Relaxed point defects in YFeGa (Imma)

Each is one defect in a periodic cell, named by the atoms that it adds and removes. Nearby atoms may have rearranged, and its site needn't be the most stable one. Unless it was free, the lattice is the bulk crystal's, which may come from another functional.

One Y vacancy (Fe16Ga16Y15, net moment 0.2 μB), relaxed in r2SCAN:
47
Lattice="-10.5758 0 0 15.8636 -5.4694 -7.4866 -31.7273 -0.0365 15" pbc="T T T"
Ga 5.288 -5.468 -7.425
Ga 10.576 -5.457 -7.419
Fe 1.309 -4.107 -5.559
Fe 3.905 -4.112 -5.558
Fe 6.671 -4.112 -5.558
Fe 9.267 -4.107 -5.559
Ga -2.598 -2.734 -3.715
Ga 2.598 -2.734 -3.715
Y 0 -4.116 -2.721
Fe -1.324 -1.379 -1.83
Fe 1.324 -1.379 -1.83
Fe -6.653 -1.3 -1.778
Fe -3.922 -1.3 -1.778
Y -7.673 -4.115 -1.048
Y -2.903 -4.115 -1.048
Ga -10.576 -2.755 0.041
Ga -5.288 -2.689 0.045
Ga -10.576 -5.481 0.052
Y -7.969 -1.407 0.93
Y -2.606 -1.407 0.93
Fe -14.545 -4.125 1.899
Fe -11.887 -4.106 1.901
Fe -9.265 -4.106 1.901
Fe -6.607 -4.125 1.899
Y -15.864 -1.39 2.888
Y -10.576 -1.174 3.093
Ga -18.516 -5.492 3.794
Ga -13.212 -5.492 3.794
Ga -18.512 -2.755 3.791
Ga -13.216 -2.755 3.791
Ga -18.469 -0.015 3.766
Ga -13.259 -0.015 3.766
Y -15.864 -4.13 4.716
Y -10.576 -4.15 4.703
Fe -22.505 -1.476 5.731
Fe -19.798 -1.476 5.731
Fe -17.189 -1.369 5.667
Fe -14.539 -1.369 5.667
Y -23.806 -4.124 6.654
Y -18.497 -4.124 6.654
Ga -26.439 -2.77 7.597
Ga -21.152 -2.786 7.578
Ga -21.152 -0.079 7.559
Y -23.844 -1.341 8.451
Y -18.459 -1.341 8.451
Y -31.727 -1.408 10.399
Y -26.439 -1.674 10.609
